Relaxed point defects in GeSi7 (R-3m)

Each is one defect in a periodic cell, named by the atoms that it adds and removes. Nearby atoms may have rearranged, and its site needn't be the most stable one. Unless it was free, the lattice is the bulk crystal's, which may come from another functional.

One Ge vacancy (Ge13Si98, charge -2), loosely relaxed in r2SCAN:
111
Lattice="9.6708 3.3501 0 1.9342 10.0502 0 1.9342 1.1167 25.2674" pbc="T T T"
Ge 2.087 1.2 0.422
Ge 7.666 4.244 0.414
Ge 3.929 4.418 0.421
Ge 1.797 7.779 0.42
Ge 9.567 7.812 0.414
Ge 5.892 8.013 0.436
Si 7.717 11.157 2.585
Si 1.962 1.12 2.836
Si 7.705 4.424 2.83
Si 3.893 4.46 2.833
Si 1.9 7.793 2.832
Si 9.662 7.822 2.829
Si 5.805 7.862 2.846
Si 5.8 3.259 3.599
Si 1.945 3.359 3.597
Si 3.875 6.702 3.583
Si 7.735 6.682 3.581
Si 5.873 10.096 3.613
Si 9.597 10.073 3.585
Si 11.618 13.392 3.577
Si 7.723 6.692 5.949
Si 9.66 10.044 5.943
Si 11.603 13.396 5.946
Si 5.792 3.344 5.953
Si 1.931 3.352 5.959
Si 3.864 6.703 5.952
Si 5.796 10.055 5.965
Si 3.872 2.231 6.75
Si 1.936 5.584 6.735
Si 5.802 5.574 6.738
Si 9.674 5.579 6.73
Si 3.876 8.932 6.739
Si 7.738 8.927 6.735
Si 9.673 12.277 6.73
Si 3.861 2.236 9.103
Si 1.93 5.584 9.095
Si 5.794 5.586 9.098
Si 9.664 5.581 9.092
Si 3.86 8.93 9.097
Si 7.73 8.93 9.093
Si 9.667 12.285 9.091
Si 1.937 1.111 9.88
Si 3.872 4.467 9.885
Si 7.739 4.465 9.879
Si 5.807 7.814 9.882
Si 9.676 7.813 9.878
Si 7.742 11.164 9.875
Si 11.607 11.165 9.884
Si 1.925 1.115 12.237
Si 3.86 4.469 12.24
Si 7.727 4.467 12.239
Si 5.795 7.82 12.239
Si 9.662 7.816 12.237
Si 7.731 11.169 12.234
Si 11.593 11.169 12.241
Si 1.937 3.346 13.019
Si 5.803 3.348 13.027
Si 3.87 6.701 13.022
Si 7.738 6.698 13.026
Si 9.671 10.048 13.026
Si 5.808 10.052 13.023
Si 11.605 13.4 13.028
Si 1.926 3.349 15.374
Si 5.792 3.352 15.386
Si 3.857 6.703 15.378
Si 7.727 6.703 15.385
Si 9.661 10.049 15.383
Si 5.796 10.055 15.38
Si 11.596 13.405 15.386
Si 3.866 2.233 16.172
Si 5.8 5.586 16.167
Si 9.675 5.588 16.169
Si 3.873 8.936 16.161
Si 7.737 8.933 16.173
Si 11.606 8.928 16.16
Si 9.671 12.282 16.168
Si 3.852 2.232 18.535
Si 5.788 5.586 18.524
Si 9.661 5.596 18.529
Si 3.861 8.936 18.517
Si 7.726 8.94 18.535
Si 11.599 8.928 18.515
Si 9.662 12.289 18.525
Si 1.922 1.109 19.321
Si 3.869 4.463 19.318
Si 7.737 4.477 19.298
Si 5.801 7.816 19.316
Si 9.674 7.829 19.324
Si 7.735 11.173 19.316
Si 11.613 11.157 19.279
Si 11.59 11.155 21.623
Si 1.896 1.099 21.692
Si 3.871 4.455 21.68
Si 7.712 4.472 21.651
Si 5.793 7.821 21.683
Si 9.665 7.853 21.694
Si 7.74 11.201 21.674
Si 3.86 6.691 22.441
Si 7.75 6.711 22.448
Si 11.599 6.691 22.442
Si 5.806 10.065 22.441
Si 11.556 13.359 22.441
Si 5.815 3.37 22.505
Si 9.682 10.094 22.491
Ge 11.153 13.022 24.849
Ge 6.299 3.201 24.935
Ge 3.88 6.616 24.856
Ge 11.604 6.62 24.851
Ge 7.802 6.802 24.862
Ge 5.753 10.09 24.85
Ge 9.814 10.588 24.926

One Ge vacancy (Ge13Si98, charge -1, atomic moments summing to 0.4 μB), loosely relaxed in r2SCAN:
111
Lattice="9.6708 3.3501 0 1.9342 10.0502 0 1.9342 1.1167 25.2674" pbc="T T T"
Ge 2.079 1.188 0.405
Ge 7.669 4.25 0.404
Ge 3.918 4.446 0.398
Ge 1.811 7.801 0.399
Ge 9.595 7.781 0.399
Ge 5.899 7.999 0.415
Si 1.93 1.116 2.811
Si 7.711 4.447 2.811
Si 3.862 4.481 2.804
Si 1.921 7.809 2.806
Si 5.8 7.833 2.817
Si 9.672 7.802 2.806
Si 7.716 11.169 2.847
Si 1.944 3.345 3.594
Si 5.788 3.351 3.602
Si 3.87 6.705 3.586
Si 7.741 6.692 3.579
Si 9.667 10.039 3.582
Si 5.796 10.051 3.609
Si 11.599 13.395 3.581
Si 7.727 6.692 5.945
Si 11.598 13.397 5.946
Si 1.928 3.347 5.954
Si 5.79 3.351 5.965
Si 3.862 6.703 5.951
Si 9.661 10.044 5.952
Si 5.793 10.05 5.97
Si 3.87 2.23 6.746
Si 1.94 5.577 6.738
Si 5.803 5.585 6.744
Si 9.673 5.577 6.736
Si 3.865 8.929 6.746
Si 7.738 8.926 6.734
Si 9.671 12.277 6.732
Si 3.86 2.232 9.102
Si 1.927 5.582 9.099
Si 5.796 5.585 9.102
Si 9.662 5.58 9.096
Si 3.859 8.932 9.104
Si 7.73 8.931 9.094
Si 9.663 12.282 9.093
Si 1.935 1.113 9.883
Si 3.872 4.463 9.882
Si 7.738 4.462 9.882
Si 5.806 7.816 9.881
Si 9.672 7.812 9.88
Si 7.74 11.163 9.878
Si 11.604 11.163 9.883
Si 1.924 1.117 12.24
Si 3.859 4.47 12.239
Si 7.726 4.466 12.242
Si 5.795 7.818 12.24
Si 9.662 7.816 12.239
Si 7.73 11.167 12.237
Si 11.596 11.169 12.241
Si 1.936 3.348 13.018
Si 5.8 3.348 13.024
Si 3.87 6.701 13.02
Si 7.738 6.698 13.023
Si 9.672 10.048 13.021
Si 5.805 10.05 13.02
Si 11.606 13.4 13.025
Si 1.926 3.351 15.375
Si 5.789 3.351 15.385
Si 3.858 6.705 15.377
Si 7.727 6.703 15.383
Si 5.797 10.053 15.379
Si 9.661 10.055 15.38
Si 11.594 13.406 15.384
Si 3.864 2.231 16.172
Si 5.799 5.585 16.163
Si 9.674 5.589 16.167
Si 3.872 8.937 16.157
Si 7.739 8.934 16.168
Si 11.606 8.931 16.153
Si 9.67 12.286 16.167
Si 3.855 2.232 18.537
Si 5.789 5.587 18.521
Si 9.662 5.592 18.528
Si 3.864 8.939 18.514
Si 7.733 8.941 18.53
Si 11.598 8.933 18.51
Si 9.659 12.29 18.526
Si 1.923 1.11 19.325
Si 3.867 4.465 19.312
Si 7.736 4.476 19.304
Si 5.806 7.819 19.309
Si 9.679 7.827 19.32
Si 7.737 11.172 19.323
Si 11.612 11.163 19.279
Si 11.594 11.159 21.626
Si 1.902 1.096 21.699
Si 3.873 4.462 21.679
Si 7.709 4.468 21.661
Si 5.796 7.82 21.675
Si 9.668 7.839 21.691
Si 7.748 11.202 21.686
Si 3.863 6.697 22.445
Si 11.606 6.688 22.439
Si 5.813 10.061 22.438
Si 5.811 3.37 22.516
Si 7.749 6.708 22.451
Si 9.69 10.082 22.48
Si 11.554 13.36 22.45
Ge 11.607 6.599 24.839
Ge 5.772 10.09 24.841
Ge 6.257 3.244 24.941
Ge 3.874 6.64 24.854
Ge 7.807 6.793 24.86
Ge 9.846 10.517 24.9
Ge 11.176 13.035 24.856

One Ge vacancy (Ge13Si98, charge +1, atomic moments summing to 0.4 μB), loosely relaxed in r2SCAN:
111
Lattice="9.6708 3.3501 0 1.9342 10.0502 0 1.9342 1.1167 25.2674" pbc="T T T"
Ge 9.526 7.937 0.447
Ge 2.064 1.152 0.455
Ge 3.975 4.353 0.462
Ge 7.751 4.437 0.473
Ge 1.75 7.773 0.455
Ge 5.678 7.867 0.474
Si 1.9 7.815 2.849
Si 9.641 7.832 2.845
Si 1.935 1.126 2.853
Si 3.868 4.451 2.854
Si 7.73 4.473 2.865
Si 5.767 7.821 2.864
Si 7.716 11.167 2.88
Si 1.921 3.358 3.612
Si 5.806 3.35 3.631
Si 3.847 6.694 3.61
Si 7.722 6.708 3.619
Si 5.793 10.051 3.63
Si 9.656 10.051 3.637
Si 11.606 13.4 3.612
Si 5.788 3.342 5.993
Si 1.908 3.359 5.975
Si 3.843 6.696 5.974
Si 7.715 6.702 5.977
Si 5.793 10.054 5.993
Si 9.646 10.055 5.996
Si 11.595 13.404 5.974
Si 5.792 5.584 6.747
Si 3.862 8.93 6.747
Si 3.854 2.237 6.753
Si 1.924 5.584 6.756
Si 9.661 5.584 6.753
Si 7.729 8.93 6.761
Si 9.67 12.285 6.757
Si 3.854 2.237 9.114
Si 1.918 5.587 9.114
Si 5.787 5.583 9.108
Si 9.656 5.585 9.112
Si 3.858 8.934 9.108
Si 7.723 8.935 9.116
Si 9.659 12.287 9.113
Si 1.931 1.115 9.882
Si 3.864 4.469 9.886
Si 7.733 4.466 9.886
Si 5.8 7.814 9.884
Si 9.668 7.816 9.888
Si 7.735 11.167 9.886
Si 11.604 11.168 9.885
Si 1.93 1.118 12.242
Si 3.863 4.469 12.244
Si 7.73 4.469 12.244
Si 5.796 7.817 12.242
Si 9.664 7.818 12.244
Si 7.732 11.168 12.246
Si 11.6 11.171 12.244
Si 5.807 3.349 13.022
Si 1.939 3.35 13.015
Si 3.872 6.701 13.016
Si 7.74 6.698 13.018
Si 5.808 10.048 13.018
Si 9.679 10.048 13.022
Si 11.611 13.403 13.019
Si 5.803 3.35 15.38
Si 1.936 3.352 15.372
Si 3.869 6.703 15.375
Si 7.736 6.701 15.374
Si 9.676 10.045 15.383
Si 5.805 10.052 15.377
Si 11.608 13.406 15.38
Si 5.811 5.583 16.148
Si 9.686 12.28 16.148
Si 3.875 2.232 16.152
Si 9.685 5.591 16.151
Si 3.88 8.934 16.152
Si 7.748 8.928 16.152
Si 11.626 8.928 16.161
Si 3.864 2.231 18.51
Si 5.804 5.585 18.503
Si 9.676 5.596 18.511
Si 3.873 8.935 18.512
Si 7.74 8.929 18.509
Si 11.628 8.924 18.529
Si 9.678 12.282 18.504
Si 1.934 1.115 19.289
Si 3.908 4.449 19.314
Si 7.751 4.472 19.256
Si 5.815 7.812 19.289
Si 9.691 7.83 19.297
Si 7.744 11.163 19.258
Si 11.624 11.16 19.283
Si 7.741 4.471 21.601
Si 5.799 7.811 21.648
Si 7.724 11.165 21.603
Si 11.609 11.158 21.643
Si 1.921 1.118 21.654
Si 3.913 4.442 21.692
Si 9.678 7.821 21.666
Si 3.882 6.681 22.428
Si 7.75 6.699 22.407
Si 11.626 6.703 22.42
Si 5.796 10.05 22.398
Si 9.657 10.083 22.399
Si 11.584 13.391 22.393
Si 5.888 3.307 22.458
Ge 3.904 6.611 24.825
Ge 7.797 6.743 24.801
Ge 11.666 6.747 24.809
Ge 5.673 10.095 24.791
Ge 9.487 10.304 24.804
Ge 11.331 13.37 24.802
Ge 6.408 3.018 24.867

One Si vacancy (Ge14Si97, charge +2), loosely relaxed in r2SCAN:
111
Lattice="9.6708 3.3501 0 1.9342 10.0502 0 1.9342 1.1167 25.2674" pbc="T T T"
Ge 1.926 1.108 0.457
Ge 3.865 4.462 0.451
Ge 7.73 4.467 0.464
Ge 1.932 7.815 0.451
Ge 5.803 7.81 0.454
Ge 9.672 7.812 0.461
Ge 7.733 11.162 0.452
Si 1.932 1.116 2.862
Si 3.869 4.469 2.851
Si 7.735 4.475 2.868
Si 1.932 7.818 2.851
Si 5.802 7.822 2.854
Si 9.672 7.819 2.863
Si 7.734 11.171 2.851
Si 1.948 3.348 3.629
Si 5.807 3.35 3.627
Si 3.873 6.701 3.619
Si 7.742 6.714 3.639
Si 5.81 10.052 3.627
Si 9.673 10.054 3.624
Si 11.603 13.396 3.631
Si 1.944 3.354 5.993
Si 5.802 3.359 5.99
Si 3.868 6.704 5.975
Si 7.74 6.719 6.005
Si 5.805 10.058 5.991
Si 9.668 10.056 5.988
Si 11.601 13.401 5.995
Si 9.686 5.587 6.748
Si 3.896 2.229 6.78
Si 1.942 5.588 6.753
Si 5.813 5.593 6.754
Si 3.877 8.934 6.753
Si 7.747 8.964 6.79
Si 9.661 12.278 6.772
Si 1.932 5.598 9.102
Si 5.806 5.589 9.104
Si 9.684 5.594 9.091
Si 3.877 8.941 9.102
Si 3.873 2.249 9.167
Si 7.749 8.959 9.179
Si 9.673 12.299 9.157
Si 1.94 1.115 9.883
Si 3.872 4.495 9.883
Si 7.762 4.49 9.869
Si 5.813 7.82 9.869
Si 9.692 7.81 9.881
Si 11.622 11.177 9.871
Si 7.759 11.2 9.999
Si 1.974 1.125 12.226
Si 7.762 4.44 12.207
Si 3.865 4.488 12.224
Si 5.819 7.805 12.207
Si 9.647 7.782 12.218
Si 11.564 11.19 12.208
Si 1.933 3.356 13.021
Si 5.796 3.387 12.981
Si 3.829 6.736 13.03
Si 7.722 6.665 13.022
Si 5.76 9.978 13.048
Si 9.606 10.022 12.98
Si 11.614 13.385 13.037
Si 5.793 3.308 15.339
Si 9.634 10.057 15.342
Si 1.923 3.355 15.365
Si 3.861 6.705 15.367
Si 7.73 6.684 15.367
Si 5.838 10.059 15.389
Si 11.608 13.403 15.377
Si 5.802 5.571 16.128
Si 3.875 8.934 16.145
Si 11.603 8.934 16.137
Si 9.675 12.278 16.141
Si 3.863 2.236 16.156
Si 9.675 5.581 16.158
Si 7.748 8.912 16.166
Si 3.866 2.235 18.512
Si 5.792 5.57 18.495
Si 9.666 5.584 18.512
Si 3.872 8.938 18.51
Si 7.737 8.926 18.518
Si 11.593 8.94 18.503
Si 9.661 12.284 18.502
Si 1.94 1.117 19.288
Si 3.869 4.465 19.286
Si 7.737 4.463 19.283
Si 5.807 7.81 19.277
Si 9.679 7.814 19.295
Si 7.741 11.161 19.288
Si 11.605 11.17 19.278
Si 1.929 1.116 21.648
Si 3.86 4.468 21.649
Si 7.729 4.465 21.645
Si 5.797 7.809 21.641
Si 7.734 11.164 21.647
Si 11.601 11.17 21.644
Si 9.668 7.813 21.654
Si 5.801 3.345 22.418
Si 3.868 6.7 22.417
Si 7.737 6.695 22.418
Si 11.607 6.697 22.426
Si 5.804 10.045 22.412
Si 9.676 10.047 22.42
Si 11.604 13.401 22.42
Ge 5.798 3.346 24.819
Ge 3.867 6.697 24.818
Ge 7.734 6.697 24.819
Ge 11.602 6.696 24.826
Ge 5.807 10.045 24.814
Ge 9.675 10.047 24.821
Ge 11.605 13.401 24.823

One Si vacancy (Ge14Si97, charge -2), loosely relaxed in r2SCAN:
111
Lattice="9.6708 3.3501 0 1.9342 10.0502 0 1.9342 1.1167 25.2674" pbc="T T T"
Ge 2.094 1.193 0.402
Ge 7.667 4.245 0.392
Ge 3.934 4.429 0.402
Ge 1.787 7.791 0.399
Ge 9.58 7.806 0.397
Ge 5.896 8.015 0.415
Ge 7.722 11.157 2.494
Si 1.957 1.111 2.815
Si 7.705 4.434 2.807
Si 3.888 4.465 2.815
Si 1.907 7.797 2.81
Si 9.673 7.813 2.81
Si 5.806 7.856 2.825
Si 1.949 3.347 3.576
Si 5.799 3.293 3.584
Si 3.876 6.704 3.557
Si 7.74 6.686 3.555
Si 5.85 10.08 3.601
Si 9.631 10.053 3.57
Si 11.611 13.393 3.551
Si 1.932 3.35 5.938
Si 5.792 3.345 5.933
Si 3.866 6.702 5.926
Si 7.726 6.688 5.923
Si 9.664 10.04 5.923
Si 5.796 10.051 5.947
Si 11.603 13.394 5.92
Si 3.873 2.228 6.727
Si 1.94 5.582 6.711
Si 5.804 5.573 6.714
Si 9.675 5.575 6.705
Si 3.875 8.929 6.717
Si 7.741 8.922 6.71
Si 9.675 12.275 6.704
Si 3.863 2.232 9.08
Si 1.932 5.58 9.071
Si 5.797 5.584 9.072
Si 9.665 5.579 9.066
Si 3.86 8.927 9.074
Si 7.732 8.927 9.067
Si 9.667 12.282 9.064
Si 1.937 1.109 9.855
Si 3.875 4.465 9.86
Si 7.741 4.462 9.853
Si 5.808 7.812 9.857
Si 9.677 7.81 9.853
Si 7.744 11.16 9.851
Si 11.607 11.161 9.858
Si 1.927 1.114 12.213
Si 3.862 4.468 12.216
Si 7.728 4.466 12.214
Si 5.796 7.818 12.215
Si 9.664 7.816 12.213
Si 7.733 11.166 12.21
Si 11.595 11.167 12.216
Si 1.939 3.345 12.999
Si 5.805 3.346 13.004
Si 3.871 6.7 13.002
Si 7.74 6.698 13.003
Si 5.809 10.049 13.001
Si 9.674 10.047 13.004
Si 11.607 13.399 13.005
Si 1.927 3.35 15.355
Si 5.792 3.353 15.365
Si 3.859 6.705 15.36
Si 7.729 6.703 15.363
Si 5.798 10.055 15.36
Si 9.663 10.051 15.363
Si 11.597 13.405 15.364
Si 3.875 8.938 16.146
Si 11.607 8.929 16.143
Si 9.672 12.285 16.149
Si 3.867 2.233 16.155
Si 5.802 5.587 16.15
Si 9.676 5.587 16.151
Si 7.74 8.934 16.154
Si 3.854 2.235 18.519
Si 5.791 5.59 18.508
Si 9.664 5.598 18.512
Si 3.865 8.939 18.503
Si 7.73 8.941 18.517
Si 11.6 8.93 18.498
Si 9.662 12.293 18.507
Si 1.925 1.112 19.308
Si 3.87 4.467 19.301
Si 7.74 4.481 19.285
Si 5.805 7.82 19.302
Si 9.678 7.83 19.307
Si 7.737 11.174 19.3
Si 11.615 11.161 19.26
Si 7.716 4.477 21.637
Si 11.596 11.159 21.604
Si 1.896 1.102 21.679
Si 3.872 4.46 21.663
Si 5.796 7.825 21.668
Si 9.669 7.851 21.676
Si 7.74 11.2 21.659
Si 3.863 6.696 22.428
Si 7.753 6.715 22.434
Si 11.603 6.693 22.428
Si 5.806 10.067 22.426
Si 11.556 13.361 22.426
Si 5.816 3.373 22.48
Si 9.686 10.093 22.463
Ge 3.883 6.628 24.842
Ge 11.609 6.615 24.836
Ge 7.809 6.807 24.846
Ge 5.753 10.087 24.834
Ge 11.135 13.026 24.827
Ge 6.295 3.22 24.902
Ge 9.825 10.563 24.891

One Si vacancy (Ge14Si97, charge +1, atomic moments summing to 0.4 μB), loosely relaxed in r2SCAN:
111
Lattice="9.6708 3.3501 0 1.9342 10.0502 0 1.9342 1.1167 25.2674" pbc="T T T"
Ge 1.936 1.111 0.449
Ge 3.873 4.466 0.443
Ge 1.941 7.818 0.444
Ge 5.814 7.818 0.442
Ge 9.678 7.814 0.449
Ge 7.743 11.168 0.439
Ge 7.743 4.471 0.454
Si 3.867 4.472 2.846
Si 1.929 7.819 2.847
Si 5.8 7.824 2.847
Si 7.734 11.172 2.843
Si 1.927 1.117 2.858
Si 7.732 4.479 2.864
Si 9.671 7.821 2.854
Si 1.948 3.349 3.621
Si 5.808 3.351 3.619
Si 3.874 6.704 3.615
Si 7.743 6.719 3.634
Si 5.812 10.055 3.619
Si 9.672 10.053 3.619
Si 11.6 13.396 3.628
Si 1.939 3.357 5.985
Si 5.802 3.359 5.984
Si 3.865 6.707 5.973
Si 7.735 6.726 6.004
Si 5.802 10.061 5.985
Si 9.666 10.057 5.985
Si 11.593 13.402 5.995
Si 9.68 5.59 6.745
Si 3.891 2.234 6.77
Si 1.94 5.589 6.754
Si 5.81 5.593 6.754
Si 3.874 8.938 6.752
Si 7.743 8.973 6.798
Si 9.656 12.276 6.782
Si 1.924 5.601 9.104
Si 5.799 5.588 9.105
Si 9.669 5.6 9.089
Si 3.869 8.943 9.103
Si 3.862 2.252 9.153
Si 7.738 8.98 9.194
Si 9.65 12.29 9.173
Si 1.926 1.123 9.877
Si 3.861 4.495 9.881
Si 7.754 4.486 9.874
Si 5.809 7.821 9.873
Si 9.681 7.818 9.889
Si 11.613 11.179 9.881
Si 7.717 11.221 10.06
Si 1.957 1.123 12.223
Si 7.733 4.423 12.213
Si 3.868 4.494 12.223
Si 5.838 7.825 12.212
Si 9.668 7.772 12.228
Si 11.592 11.175 12.221
Si 5.763 3.301 12.929
Si 1.945 3.349 13.023
Si 3.863 6.743 13.03
Si 7.731 6.661 13.018
Si 5.786 10.034 13.005
Si 9.653 10.003 12.997
Si 11.601 13.379 13.031
Si 5.794 3.298 15.308
Si 1.931 3.349 15.37
Si 3.867 6.698 15.37
Si 7.731 6.681 15.366
Si 9.659 10.044 15.355
Si 5.839 10.062 15.361
Si 11.604 13.396 15.375
Si 5.805 5.556 16.123
Si 3.88 8.933 16.136
Si 9.669 12.269 16.14
Si 3.873 2.231 16.154
Si 9.678 5.578 16.155
Si 7.75 8.916 16.155
Si 11.611 8.927 16.153
Si 3.866 2.233 18.513
Si 5.796 5.565 18.495
Si 9.665 5.581 18.512
Si 3.875 8.937 18.505
Si 7.733 8.926 18.512
Si 11.602 8.933 18.515
Si 9.665 12.281 18.503
Si 1.94 1.115 19.291
Si 3.876 4.461 19.295
Si 7.74 4.459 19.29
Si 5.808 7.805 19.282
Si 9.677 7.813 19.293
Si 7.742 11.161 19.289
Si 11.611 11.166 19.282
Si 5.797 7.809 21.649
Si 1.931 1.116 21.653
Si 3.862 4.466 21.659
Si 7.73 4.466 21.654
Si 9.667 7.816 21.654
Si 7.733 11.165 21.651
Si 11.603 11.171 21.65
Si 5.806 3.345 22.427
Si 3.871 6.698 22.426
Si 7.742 6.697 22.426
Si 11.608 6.696 22.428
Si 5.807 10.044 22.419
Si 9.678 10.048 22.421
Si 11.609 13.402 22.426
Ge 5.789 3.35 24.832
Ge 3.858 6.703 24.831
Ge 7.728 6.702 24.831
Ge 11.597 6.7 24.833
Ge 5.797 10.049 24.825
Ge 9.668 10.053 24.826
Ge 11.599 13.407 24.832

One Si vacancy (Ge14Si97, charge -1, atomic moments summing to 0.5 μB), loosely relaxed in r2SCAN:
111
Lattice="9.6708 3.3501 0 1.9342 10.0502 0 1.9342 1.1167 25.2674" pbc="T T T"
Ge 2.081 1.185 0.39
Ge 7.671 4.248 0.385
Ge 3.923 4.453 0.385
Ge 1.808 7.802 0.383
Ge 9.601 7.777 0.382
Ge 5.901 8.003 0.397
Ge 7.712 11.171 2.746
Si 1.926 1.111 2.794
Si 3.858 4.485 2.79
Si 7.711 4.457 2.791
Si 1.929 7.811 2.788
Si 5.802 7.829 2.8
Si 9.682 7.798 2.789
Si 1.948 3.338 3.577
Si 5.789 3.377 3.586
Si 3.874 6.705 3.566
Si 7.747 6.699 3.559
Si 5.776 10.038 3.596
Si 9.691 10.028 3.559
Si 11.593 13.396 3.56
Si 1.931 3.348 5.935
Si 5.792 3.352 5.943
Si 3.864 6.704 5.93
Si 7.731 6.692 5.923
Si 9.664 10.043 5.924
Si 11.6 13.397 5.923
Si 5.794 10.052 5.952
Si 3.873 2.232 6.726
Si 1.942 5.578 6.714
Si 5.805 5.586 6.72
Si 9.675 5.577 6.712
Si 3.866 8.929 6.723
Si 7.741 8.926 6.707
Si 9.673 12.277 6.705
Si 3.863 2.233 9.081
Si 1.93 5.582 9.074
Si 5.798 5.585 9.077
Si 9.664 5.581 9.071
Si 3.859 8.932 9.08
Si 7.732 8.931 9.067
Si 9.665 12.281 9.066
Si 1.937 1.113 9.857
Si 3.875 4.465 9.859
Si 7.74 4.461 9.855
Si 5.808 7.817 9.856
Si 9.675 7.812 9.854
Si 7.744 11.162 9.853
Si 11.605 11.162 9.858
Si 1.926 1.118 12.215
Si 3.862 4.47 12.216
Si 7.729 4.466 12.216
Si 5.797 7.819 12.215
Si 9.663 7.817 12.214
Si 7.732 11.167 12.213
Si 11.598 11.168 12.217
Si 1.938 3.349 12.995
Si 5.804 3.347 13.001
Si 3.872 6.701 12.998
Si 7.74 6.698 12.999
Si 9.674 10.048 13
Si 5.807 10.05 12.997
Si 11.608 13.4 13
Si 1.927 3.351 15.353
Si 5.792 3.351 15.363
Si 3.861 6.705 15.357
Si 7.729 6.703 15.36
Si 5.798 10.055 15.357
Si 9.662 10.055 15.361
Si 11.597 13.406 15.361
Si 5.803 5.585 16.143
Si 9.675 5.588 16.146
Si 3.874 8.937 16.138
Si 7.739 8.934 16.148
Si 11.607 8.931 16.134
Si 9.673 12.287 16.148
Si 3.866 2.232 16.152
Si 3.856 2.233 18.518
Si 5.791 5.588 18.504
Si 9.663 5.592 18.509
Si 3.866 8.939 18.496
Si 7.734 8.942 18.511
Si 11.6 8.932 18.491
Si 9.66 12.29 18.508
Si 1.924 1.11 19.306
Si 3.87 4.465 19.296
Si 7.736 4.477 19.287
Si 5.807 7.82 19.293
Si 9.68 7.826 19.3
Si 7.738 11.173 19.306
Si 11.614 11.162 19.259
Si 7.711 4.469 21.644
Si 11.597 11.159 21.606
Si 1.903 1.097 21.68
Si 3.876 4.461 21.663
Si 5.798 7.819 21.658
Si 9.668 7.835 21.671
Si 7.75 11.199 21.67
Si 3.864 6.696 22.429
Si 7.75 6.708 22.437
Si 11.608 6.688 22.422
Si 5.813 10.061 22.42
Si 11.556 13.36 22.431
Si 5.815 3.368 22.498
Si 9.694 10.077 22.457
Ge 3.876 6.641 24.839
Ge 11.609 6.595 24.821
Ge 7.812 6.796 24.845
Ge 5.77 10.089 24.823
Ge 11.168 13.032 24.837
Ge 6.254 3.253 24.926
Ge 9.852 10.506 24.877

One interstitial Ge atom (Ge15Si98, charge +2), relaxed in r2SCAN:
113
Lattice="9.6708 3.3501 0 1.9342 10.0502 0 1.9342 1.1167 25.2674" pbc="T T T"
Ge 7.741 4.546 0.419
Ge 2.021 7.775 0.407
Ge 7.679 11.129 0.421
Ge 1.952 1.114 0.465
Ge 3.87 4.471 0.46
Ge 5.819 7.821 0.453
Ge 9.678 7.809 0.458
Ge 9.688 12.285 1.916
Si 1.914 1.136 2.86
Si 3.848 4.444 2.856
Si 7.712 4.58 2.921
Si 2.019 7.766 2.914
Si 5.797 7.827 2.853
Si 9.685 7.81 2.854
Si 7.651 11.111 2.913
Si 1.931 3.346 3.664
Si 5.771 3.362 3.684
Si 3.951 6.631 3.688
Si 7.732 6.799 3.696
Si 5.73 10.016 3.695
Si 9.687 10.009 3.69
Si 11.622 13.426 3.691
Si 1.925 3.352 6.016
Si 5.794 3.354 6.041
Si 3.869 6.696 6.038
Si 7.729 6.713 6.043
Si 5.793 10.052 6.042
Si 9.668 10.053 6.045
Si 11.596 13.406 6.044
Si 3.864 2.236 6.796
Si 1.943 5.577 6.797
Si 5.811 5.586 6.809
Si 9.675 5.592 6.797
Si 3.871 8.93 6.799
Si 7.739 8.939 6.808
Si 9.673 12.285 6.804
Si 1.929 5.59 9.15
Si 3.863 2.239 9.15
Si 5.8 5.585 9.159
Si 9.665 5.586 9.15
Si 3.86 8.939 9.152
Si 7.734 8.943 9.159
Si 9.664 12.288 9.156
Si 1.939 1.12 9.917
Si 3.871 4.469 9.917
Si 7.743 4.468 9.923
Si 5.807 7.82 9.915
Si 9.678 7.817 9.917
Si 7.739 11.173 9.923
Si 11.608 11.169 9.92
Si 1.929 1.118 12.27
Si 3.863 4.471 12.269
Si 7.732 4.471 12.274
Si 5.797 7.821 12.267
Si 9.666 7.821 12.269
Si 7.731 11.173 12.274
Si 11.598 11.171 12.272
Si 1.939 3.349 13.031
Si 5.807 3.353 13.037
Si 3.872 6.702 13.032
Si 7.741 6.703 13.035
Si 5.808 10.051 13.036
Si 9.675 10.051 13.037
Si 11.61 13.401 13.038
Si 1.929 3.35 15.381
Si 5.8 3.358 15.387
Si 3.86 6.703 15.383
Si 7.732 6.704 15.387
Si 5.798 10.055 15.387
Si 9.664 10.05 15.388
Si 11.601 13.403 15.39
Si 3.877 2.237 16.148
Si 5.805 5.589 16.149
Si 11.609 8.929 16.147
Si 9.675 12.282 16.15
Si 9.676 5.585 16.151
Si 3.875 8.933 16.15
Si 7.74 8.933 16.156
Si 3.874 2.238 18.498
Si 5.792 5.589 18.5
Si 9.666 5.586 18.504
Si 3.866 8.935 18.502
Si 7.732 8.934 18.51
Si 11.598 8.926 18.498
Si 9.666 12.284 18.502
Si 1.948 1.121 19.256
Si 3.873 4.466 19.272
Si 7.735 4.469 19.258
Si 5.806 7.817 19.277
Si 9.675 7.813 19.28
Si 7.745 11.165 19.276
Si 11.612 11.157 19.255
Si 1.954 1.13 21.609
Si 3.863 4.465 21.629
Si 7.707 4.479 21.612
Si 5.796 7.818 21.635
Si 9.665 7.813 21.638
Si 11.601 11.138 21.607
Si 7.735 11.167 21.632
Si 11.609 13.396 22.255
Si 5.804 3.344 22.401
Si 3.875 6.693 22.398
Si 7.738 6.701 22.403
Si 11.61 6.7 22.404
Si 5.812 10.048 22.398
Si 9.675 10.046 22.401
Ge 11.6 13.405 24.653
Ge 5.773 3.381 24.799
Ge 3.853 6.662 24.798
Ge 7.69 6.719 24.801
Ge 11.641 6.71 24.804
Ge 9.677 10.014 24.799
Ge 5.835 10.078 24.797
